Relaxed surfaces of TmPd6Si4 (P-6m2)

Miller indices refer to the conventional cell with roughly a = 7.2 Å, c = 3.8 Å. A slab's termination, or an adsorbate's site, needn't be the most stable one. Unless it was free, the lattice is the bulk crystal's, which may come from another functional.

A (0001) slab (18 Pd, 12 Si and 3 Tm atoms), relaxed in RPBE with the first 16 atoms held:
33
Lattice="7.2263 0 0 -3.6132 6.2582 0 0 0 24.9193" pbc="T T F"
Si 0 4.172 6.384
Pd 3.613 0.404 6.526
Pd 2.156 2.927 6.526
Pd 5.07 2.927 6.526
Tm 0 0 6.602
Si 2.115 1.221 8.313
Si 5.112 1.221 8.313
Pd 0 2.431 8.334
Si 3.613 3.816 8.313
Pd -1.508 5.043 8.334
Pd 1.508 5.043 8.334
Tm 0 0 10.248
Pd 3.613 0.43 10.248
Pd 2.179 2.914 10.248
Pd 5.048 2.914 10.248
Si 0 4.172 10.248
Si 2.062 1.191 12.165
Si 5.164 1.191 12.165
Pd 0 2.462 12.17
Si 3.613 3.877 12.165
Pd -1.481 5.027 12.17
Pd 1.481 5.027 12.17
Pd 3.613 0.436 14.061
Pd 2.184 2.911 14.061
Pd 5.042 2.911 14.061
Si 0 4.172 14.15
Tm 0 0 14.191
Pd 0 2.354 15.864
Pd -1.575 5.081 15.864
Pd 1.575 5.081 15.864
Si 2.264 1.307 16.068
Si 4.962 1.307 16.068
Si 3.613 3.644 16.068

A (0001) slab with O added as an adsorbate (1 O, 18 Pd, 12 Si and 3 Tm atoms), relaxed in RPBE with the first 16 atoms held:
34
Lattice="7.2263 0 0 -3.6132 6.2582 0 0 0 24.9193" pbc="T T F"
Si 0 4.172 6.384
Pd 3.613 0.404 6.526
Pd 2.156 2.927 6.526
Pd 5.07 2.927 6.526
Tm 0 0 6.602
Si 2.115 1.221 8.313
Si 5.112 1.221 8.313
Pd 0 2.431 8.334
Si 3.613 3.816 8.313
Pd -1.508 5.043 8.334
Pd 1.508 5.043 8.334
Tm 0 0 10.248
Pd 3.613 0.43 10.248
Pd 2.179 2.914 10.248
Pd 5.048 2.914 10.248
Si 0 4.172 10.248
Si 2.058 1.188 12.169
Si 5.169 1.188 12.169
Pd 0 2.467 12.161
Si 3.613 3.882 12.169
Pd -1.476 5.025 12.161
Pd 1.476 5.025 12.161
Pd 3.613 0.432 14.067
Pd 2.181 2.913 14.067
Pd 5.046 2.913 14.066
Si 0 4.172 14.144
Tm 0 0 14.175
Pd 0 2.368 15.866
Pd -1.562 5.074 15.866
Pd 1.563 5.074 15.866
Si 2.17 1.253 15.995
Si 5.057 1.253 15.995
Si 3.613 3.753 15.995
O 3.614 2.086 16.862

A (0001) slab with O added as an adsorbate (1 O, 18 Pd, 12 Si and 3 Tm atoms), relaxed in RPBE with the first 17 atoms held:
34
Lattice="7.2263 0 0 -3.6132 6.2582 0 0 0 24.9193" pbc="T T F"
Si 2.264 1.307 6.345
Si 4.962 1.307 6.345
Si 3.613 3.644 6.345
Pd 0 2.354 6.551
Pd -1.574 5.081 6.551
Pd 1.574 5.081 6.551
Tm 0 0 8.227
Si 0 4.172 8.266
Pd 3.613 0.436 8.351
Pd 2.184 2.911 8.351
Pd 5.043 2.911 8.351
Si 2.068 1.194 10.248
Si 5.158 1.194 10.248
Pd 0 2.461 10.248
Si 3.613 3.87 10.248
Pd -1.482 5.028 10.248
Pd 1.482 5.028 10.248
Pd 3.613 0.409 12.196
Pd 2.193 2.914 12.153
Pd 5.033 2.914 12.153
Si 0 4.202 12.162
Tm 3.613 6.212 12.159
Pd 0 2.42 13.925
Si 2.108 1.139 14.082
Si 5.118 1.139 14.082
Si 3.613 3.882 14.093
Pd -1.504 4.99 14.115
Pd 1.504 4.99 14.115
Pd 2.238 2.825 15.77
Pd 4.989 2.825 15.77
Pd 3.613 0.255 15.932
Si 0 3.933 16.056
Tm 0 0.744 16.206
O 0 2.626 17.192

A (0001) slab (18 Pd, 12 Si and 3 Tm atoms), relaxed in RPBE with the first 17 atoms held:
33
Lattice="7.2263 0 0 -3.6132 6.2582 0 0 0 24.9193" pbc="T T F"
Si 2.264 1.307 6.345
Si 4.962 1.307 6.345
Si 3.613 3.644 6.345
Pd 0 2.354 6.551
Pd -1.574 5.081 6.551
Pd 1.574 5.081 6.551
Tm 0 0 8.227
Si 0 4.172 8.266
Pd 3.613 0.436 8.351
Pd 2.184 2.911 8.351
Pd 5.043 2.911 8.351
Si 2.068 1.194 10.248
Si 5.158 1.194 10.248
Pd 0 2.461 10.248
Si 3.613 3.87 10.248
Pd -1.482 5.028 10.248
Pd 1.482 5.028 10.248
Pd 3.613 0.425 12.179
Pd 2.181 2.912 12.175
Pd 5.045 2.912 12.175
Si 0 4.17 12.173
Tm 3.613 6.247 12.152
Si 2.115 1.211 14.106
Si 5.111 1.211 14.106
Pd 0 2.425 14.07
Si 3.613 3.813 14.118
Pd -1.505 5.031 14.09
Pd 1.505 5.031 14.09
Tm 0 0.012 15.825
Pd 3.613 0.389 15.897
Pd 2.153 2.908 15.895
Pd 5.074 2.908 15.895
Si 0 4.153 16.042
